Relaxed structures from a DFT study of perovskite SrTiO3 with 4 Ba for Sr in 8 formula units; one quasi-random cell, (110) film at +2% biaxial strain

They can include metastable forms, forms that only their symmetry keeps from distorting, and reference structures, such as a clean host or a free molecule. Many lattices were held, and may come from another functional. Learned potentials proposed many of the starting structures, and made any amorphous part.

A crystal, started in the perovskite structure (BaSrTi2O6), relaxed in PBEsol while clamped as a (110) film:
{"group": "Cc", "cell": {"a": 11.37, "b": 11.026, "c": 8.04, "beta": 90.0}, "sites": [["Ba", "4a", 0.2465, 0.2498, 0.4981], ["Ba", "4a", 0.496, 0.0001, 0.9975], ["O", "4a", 0.0045, 0.2454, 0.0102], ["O", "4a", 0.1258, 0.1226, 0.258], ["O", "4a", 0.1281, 0.1246, 0.7594], ["O", "4a", 0.1305, 0.374, 0.2542], ["O", "4a", 0.1306, 0.3746, 0.7572], ["O", "4a", 0.2486, 0.0033, 0.0104], ["O", "4a", 0.2556, 0.4965, 0.0097], ["O", "4a", 0.377, 0.1279, 0.2554], ["O", "4a", 0.3772, 0.1279, 0.7568], ["O", "4a", 0.3796, 0.3765, 0.7573], ["O", "4a", 0.3814, 0.3783, 0.2591], ["O", "4a", 0.4998, 0.2552, 0.0099], ["Sr", "4a", 0.2422, 0.2494, 0.9909], ["Sr", "4a", 0.4933, 0.4999, 0.992], ["Ti", "4a", 0.2398, 0.0007, 0.2411], ["Ti", "4a", 0.2436, 0.4991, 0.2404], ["Ti", "4a", 0.4913, 0.2532, 0.2404], ["Ti", "4a", 0.4919, 0.2532, 0.7413]]}

A crystal, started in the perovskite structure (BaSrTi2O6), relaxed in r2SCAN+rVV10 while clamped as a (110) film:
{"group": "Cc", "cell": {"a": 11.396, "b": 11.059, "c": 8.058, "beta": 90.0}, "sites": [["Ba", "4a", 0.2468, 0.2498, 0.4985], ["Ba", "4a", 0.4963, 0, 0.9979], ["O", "4a", 0.0042, 0.2452, 0.0104], ["O", "4a", 0.1257, 0.1223, 0.2571], ["O", "4a", 0.1276, 0.1241, 0.759], ["O", "4a", 0.1308, 0.3742, 0.2534], ["O", "4a", 0.1309, 0.3747, 0.757], ["O", "4a", 0.2478, 0.0033, 0.0106], ["O", "4a", 0.2558, 0.4964, 0.01], ["O", "4a", 0.3768, 0.1284, 0.2544], ["O", "4a", 0.377, 0.1283, 0.7567], ["O", "4a", 0.3799, 0.3765, 0.7571], ["O", "4a", 0.3814, 0.3781, 0.2582], ["O", "4a", 0.4994, 0.2555, 0.0101], ["Sr", "4a", 0.2431, 0.2495, 0.9924], ["Sr", "4a", 0.494, 0.5, 0.4934], ["Ti", "4a", 0.2394, 0.0006, 0.241], ["Ti", "4a", 0.2437, 0.4992, 0.2404], ["Ti", "4a", 0.4912, 0.2535, 0.2403], ["Ti", "4a", 0.4917, 0.2535, 0.7413]]}

A crystal, started in the perovskite structure (BaSrTi2O6), relaxed in LDA while clamped as a (110) film:
{"group": "Cc", "cell": {"a": 11.255, "b": 10.905, "c": 7.958, "beta": 90.0}, "sites": [["Ba", "4a", 0.2475, 0.2498, 0.4985], ["Ba", "4a", 0.4971, 0.0001, 0.998], ["O", "4a", 0.0037, 0.2453, 0.0089], ["O", "4a", 0.1241, 0.1224, 0.2579], ["O", "4a", 0.1266, 0.1249, 0.759], ["O", "4a", 0.129, 0.3741, 0.7571], ["O", "4a", 0.1292, 0.3734, 0.2541], ["O", "4a", 0.2476, 0.0035, 0.009], ["O", "4a", 0.255, 0.4963, 0.0086], ["O", "4a", 0.3752, 0.1275, 0.2549], ["O", "4a", 0.3755, 0.1272, 0.7568], ["O", "4a", 0.3779, 0.3763, 0.7575], ["O", "4a", 0.3802, 0.3785, 0.2588], ["O", "4a", 0.4989, 0.2551, 0.0087], ["Sr", "4a", 0.2444, 0.2496, 0.9913], ["Sr", "4a", 0.4953, 0.5, 0.9926], ["Ti", "4a", 0.2426, 0.0006, 0.2421], ["Ti", "4a", 0.2457, 0.4992, 0.2416], ["Ti", "4a", 0.4938, 0.2534, 0.2416], ["Ti", "4a", 0.4944, 0.2534, 0.7423]]}
